Relaxed crystal structures

Mg2InTaO6 (R3), relaxed in r2SCAN+rVV10:
{"group": "R3", "cell": {"a": 5.229, "c": 14.083}, "sites": [["Mg", "3a", 0, 0, 0], ["Mg", "3a", 0, 0, 0.5001], ["In", "3a", 0, 0, 0.2136], ["Ta", "3a", 0, 0, 0.7071], ["O", "9b", 0.0099, 0.7147, 0.6085], ["O", "9b", 0.0272, 0.3428, 0.7698]]}

Ba2Ta2O7 (Cmcm), relaxed in r2SCAN+rVV10:
{"group": "Cmcm", "cell": {"a": 4.035, "b": 27.027, "c": 5.865}, "sites": [["Ba", "4c", 0, 0.2989, 0.25], ["Ba", "4c", 0, 0.5534, 0.25], ["Ta", "4c", 0, 0.1632, 0.25], ["Ta", "4c", 0, 0.9432, 0.25], ["O", "4a", 0, 0, 0], ["O", "4c", 0, 0.4495, 0.25], ["O", "4c", 0, 0.653, 0.25], ["O", "8f", 0, 0.1023, 0.5025], ["O", "8f", 0, 0.209, 0.0205]]}
